Relaxed structures: Ca2BeN2

In Ca2BeN2, one N atom in 10 was replaced by C or O. All runs used one cell of 25 atoms, in which the atoms and the lattice relaxed.

Ca2BeN2 (I4/mmm), relaxed in SCAN+rVV10 (VASP):
{"group": "I4/mmm", "cell": {"a": 3.539, "c": 11.48}, "sites": [["Be", "2a", 0, 0, 0], ["Ca", "4e", 0, 0, 0.3445], ["N", "4e", 0, 0, 0.1331]]}

C substituting for N in Ca2BeN2 (I4/mmm), 1 in 10, spin-polarized, relaxed in r2SCAN (VASP):
{"group": "I4", "cell": {"a": 7.965, "c": 11.613}, "sites": [["Be", "2a", 0, 0, 0.1871], ["Be", "8c", 0.102, 0.3029, 0.7013], ["C", "2a", 0, 0, 0.3287], ["Ca", "2a", 0, 0, 0.5498], ["Ca", "2a", 0, 0, 0.8533], ["Ca", "8c", 0.1013, 0.3002, 0.0449], ["Ca", "8c", 0.1025, 0.3041, 0.3571], ["N", "2a", 0, 0, 0.0565], ["N", "8c", 0.0996, 0.3009, 0.8336], ["N", "8c", 0.1007, 0.3014, 0.5693]]}

C substituting for N in Ca2BeN2 (I4/mmm), 1 in 10, spin-polarized, relaxed in PBEsol (VASP):
{"group": "I4", "cell": {"a": 7.885, "c": 11.568}, "sites": [["Be", "2a", 0, 0, 0.1877], ["Be", "8c", 0.1021, 0.3031, 0.7013], ["C", "2a", 0, 0, 0.3299], ["Ca", "2a", 0, 0, 0.5495], ["Ca", "2a", 0, 0, 0.8532], ["Ca", "8c", 0.101, 0.2999, 0.0451], ["Ca", "8c", 0.1023, 0.3034, 0.3566], ["N", "2a", 0, 0, 0.0553], ["N", "8c", 0.099, 0.301, 0.8349], ["N", "8c", 0.1006, 0.3015, 0.5682]]}

C substituting for N in Ca2BeN2 (I4/mmm), 1 in 10, spin-polarized, relaxed in SCAN+rVV10 (VASP):
{"group": "I4", "cell": {"a": 7.935, "c": 11.571}, "sites": [["Be", "2a", 0, 0, 0.1873], ["Be", "8c", 0.102, 0.303, 0.7012], ["C", "2a", 0, 0, 0.3291], ["Ca", "2a", 0, 0, 0.5502], ["Ca", "2a", 0, 0, 0.8527], ["Ca", "8c", 0.1011, 0.3, 0.0449], ["Ca", "8c", 0.1025, 0.3042, 0.357], ["N", "2a", 0, 0, 0.0564], ["N", "8c", 0.0996, 0.3009, 0.8338], ["N", "8c", 0.1006, 0.3014, 0.5691]]}

O substituting for N in Ca2BeN2 (I4/mmm), 1 in 10, spin-polarized, relaxed in r2SCAN (VASP):
{"group": "I4", "cell": {"a": 7.95, "c": 11.484}, "sites": [["Be", "2a", 0, 0, 0.2038], ["Be", "8c", 0.1027, 0.2994, 0.6985], ["Ca", "2a", 0, 0, 0.5464], ["Ca", "2a", 0, 0, 0.8547], ["Ca", "8c", 0.1017, 0.3014, 0.0463], ["Ca", "8c", 0.1025, 0.307, 0.355], ["N", "2a", 0, 0, 0.0721], ["N", "8c", 0.0993, 0.2987, 0.5645], ["N", "8c", 0.104, 0.3011, 0.8329], ["O", "2a", 0, 0, 0.3342]]}

O substituting for N in Ca2BeN2 (I4/mmm), 1 in 10, spin-polarized, relaxed in PBEsol (VASP):
{"group": "I4", "cell": {"a": 7.878, "c": 11.439}, "sites": [["Be", "2a", 0, 0, 0.2037], ["Be", "8c", 0.1024, 0.2997, 0.6986], ["Ca", "2a", 0, 0, 0.5465], ["Ca", "2a", 0, 0, 0.8544], ["Ca", "8c", 0.1016, 0.3013, 0.0465], ["Ca", "8c", 0.1025, 0.3069, 0.3548], ["N", "2a", 0, 0, 0.0707], ["N", "8c", 0.0994, 0.2986, 0.5632], ["N", "8c", 0.1038, 0.301, 0.8341], ["O", "2a", 0, 0, 0.3355]]}

O substituting for N in Ca2BeN2 (I4/mmm), 1 in 10, spin-polarized, relaxed in SCAN+rVV10 (VASP):
{"group": "I4", "cell": {"a": 7.917, "c": 11.44}, "sites": [["Be", "2a", 0, 0, 0.2041], ["Be", "8c", 0.103, 0.2994, 0.6985], ["Ca", "2a", 0, 0, 0.5466], ["Ca", "2a", 0, 0, 0.8545], ["Ca", "8c", 0.1017, 0.3013, 0.0463], ["Ca", "8c", 0.1021, 0.3067, 0.3548], ["N", "2a", 0, 0, 0.072], ["N", "8c", 0.0991, 0.2988, 0.5642], ["N", "8c", 0.1036, 0.3011, 0.8331], ["O", "2a", 0, 0, 0.335]]}
